Tetragonal Cu6Zn2N from first principles

Cu6Zn2N was modelled from Ni6Zn2N (P4/mmm; itself a constructed crystal) by replacing Ni by Cu.

Method
The geometry is from r2SCAN (500 eV cutoff) under symmetry constraints. Values from the hybrid HSE06, PBEsol and the machine-learned potential SevenNet-0 follow a separate relaxation.

Computing times, on virtual CPUs of a shared AMD EPYC server
Method | k-points | One run
r2SCAN | 8×8×4 | 47 s on 1 CPU
PBEsol | 8×8×4 | 32 s on 1 CPU
r2SCAN (second run) | 8×8×4 | 32 s on 1 CPU
HSE06 | 8×8×4 | 55 s on 6 CPUs
SevenNet-0 | n/a | under 1 s on 1 CPU
One run is the wall time to compute the 9-atom cell from scratch, at fixed geometry with those k-points, plus any analysis of its bands, orbitals and charges, which differs between methods.

HSE06 tends to make a metal's bands too wide and its moments too large, so a GGA is often nearer to measurement. The density of states is a broadened average over interpolated bands, and can be 20% or more from the value at the Fermi level itself.

Structure
{"space_group": "P4/mmm (No. 123)", "abc_angstrom": [3.727, 3.727, 7.698], "angles": [90, 90, 90], "sites": [["N", "1a", 0, 0, 0], ["Cu", "2e", 0, 0.5, 0.5], ["Cu", "2f", 0, 0.5, 0], ["Cu", "2g", 0, 0, 0.2687], ["Zn", "2h", 0.5, 0.5, 0.2763]]}

Properties
Property | r2SCAN | HSE06 | PBEsol | SevenNet-0
Formation energy (eV/atom) | 0.110 | 0.118 | 0.105 | 0.110
Volume per atom (Å³) | 11.88 | 12.30 | 11.70 | 12.06
Bulk modulus (GPa) | n/a | n/a | 142 | 109
Density of states at E_F (states/eV per atom) | 0.25 | 0.20 | 0.27 | n/a
Shear modulus (GPa) | n/a | n/a | 51 | 19
Debye temperature from elasticity (K) | n/a | n/a | 365 | 227
Highest phonon at Γ (cm⁻¹) | n/a | n/a | 723 | 531

It has no band gap in r2SCAN. It has none in HSE06 either.

Stability
At 0 K, PBEsol finds it unstable, with imaginary vibration at the zone centre (down to 60i cm⁻¹). In r2SCAN it is unstable against its elements.